Relaxed point defects in Hf3ZrN4 (P63/mmc)

Each is one defect in a periodic cell, named by the atoms that it adds and removes. Nearby atoms may have rearranged, and its site needn't be the most stable one. Unless it was free, the lattice is the bulk crystal's, which may come from another functional.

One interstitial N atom (Hf42N57Zr14), relaxed in r2SCAN with the lattice free:
113
Lattice="6.4135 5.5542 0 1.6034 -8.3314 0 0 0 -21.278" pbc="T T T"
Hf 1.612 -2.771 -21.249
Hf 4.794 -2.787 -21.249
Hf 3.217 -0.023 -21.249
Hf 4.811 2.768 -21.236
N 1.604 -6.489 -19.94
N 3.203 -3.725 -19.927
N 6.417 -3.704 -19.936
N 1.596 -0.924 -19.927
N 4.825 -0.932 -19.927
N 3.2 1.841 -19.936
N 6.42 1.836 -19.936
Hf 3.208 -1.86 -18.655
Hf 1.605 -4.635 -18.644
Hf 4.814 -4.634 -18.642
Hf 6.413 -1.861 -18.644
Hf 1.606 0.916 -18.644
Hf 4.807 0.917 -18.642
Hf 6.416 3.69 -18.642
N 3.206 -5.564 -17.407
N 1.607 -2.786 -17.403
N 4.81 -2.783 -17.403
N 0.001 -0.007 -17.407
N 3.206 -0.011 -17.403
N 6.416 -0.009 -17.407
N 4.811 2.768 -17.398
Zr 1.604 -6.489 -15.967
Zr 3.207 -3.711 -15.967
Zr 6.415 -3.712 -15.966
Zr 1.605 -0.934 -15.967
Zr 4.811 -0.935 -15.967
Zr 3.208 1.843 -15.966
Zr 6.414 1.843 -15.966
N 3.208 -5.562 -14.53
N 1.604 -2.786 -14.529
N 4.812 -2.786 -14.529
N 0.001 -0.009 -14.53
N 3.208 -0.008 -14.529
N 6.414 -0.009 -14.53
N 4.811 2.768 -14.528
Hf 1.604 -4.638 -13.291
Hf 4.811 -4.64 -13.287
Hf 3.208 -1.86 -13.296
Hf 6.416 -1.86 -13.291
Hf 1.604 0.918 -13.291
Hf 4.814 0.918 -13.287
Hf 6.412 3.696 -13.287
N 1.604 -6.489 -12.001
N 3.208 -3.707 -12.001
N 6.414 -3.71 -12.002
N 1.609 -0.937 -12.001
N 4.807 -0.937 -12.001
N 3.207 1.841 -12.002
N 6.416 1.842 -12.002
Hf 3.206 -5.564 -10.673
Hf 1.6 -2.791 -10.671
Hf 4.818 -2.787 -10.671
Hf 3.205 -0.002 -10.671
Hf 6.417 -0.009 -10.673
Hf 4.811 2.768 -10.676
Hf 6.414 5.547 -10.673
N 3.208 -1.86 -9.354
N 1.601 -4.639 -9.332
N 4.804 -4.64 -9.339
N 6.417 -1.863 -9.332
N 1.605 0.921 -9.332
N 4.817 0.912 -9.339
N 6.416 3.702 -9.339
Hf 1.604 -6.489 -8.045
Hf 3.21 -3.707 -8.047
Hf 6.413 -3.723 -8.043
Hf 1.607 -0.938 -8.047
Hf 4.807 -0.935 -8.047
Hf 3.219 1.847 -8.043
Hf 6.405 1.85 -8.043
N 3.242 -5.543 -6.84
N 1.602 -2.767 -6.831
N 4.796 -2.798 -6.831
N 3.226 -0.016 -6.831
N 6.381 0.011 -6.84
N 4.811 2.768 -6.798
N 6.415 5.506 -6.84
Zr 4.818 -4.641 -5.337
Zr 1.599 -4.549 -5.332
Zr 3.208 -1.86 -5.335
Zr 6.341 -1.909 -5.332
Zr 1.684 0.877 -5.332
Zr 4.812 0.924 -5.337
Zr 6.408 3.691 -5.337
N 1.604 -6.489 -4.921
N 1.604 -2.786 -3.859
N 4.811 -2.787 -3.859
N 3.209 -0.008 -3.859
N 4.811 2.768 -3.852
N 3.4 -5.452 -3.764
N 6.222 0.102 -3.764
N 6.415 5.323 -3.764
Hf 1.604 -6.489 -2.831
Hf 3.21 -3.701 -2.596
Hf 6.406 -3.718 -2.596
Hf 1.613 -0.942 -2.596
Hf 4.801 -0.938 -2.596
Hf 3.218 1.838 -2.596
Hf 6.413 1.854 -2.596
N 1.603 -4.677 -1.341
N 4.822 -4.639 -1.297
N 3.208 -1.86 -1.305
N 6.45 -1.841 -1.341
N 1.57 0.938 -1.341
N 4.808 0.927 -1.297
N 6.407 3.686 -1.297
Hf 3.205 -5.562 0
Hf 0.003 -0.007 0
Hf 6.415 -0.012 0
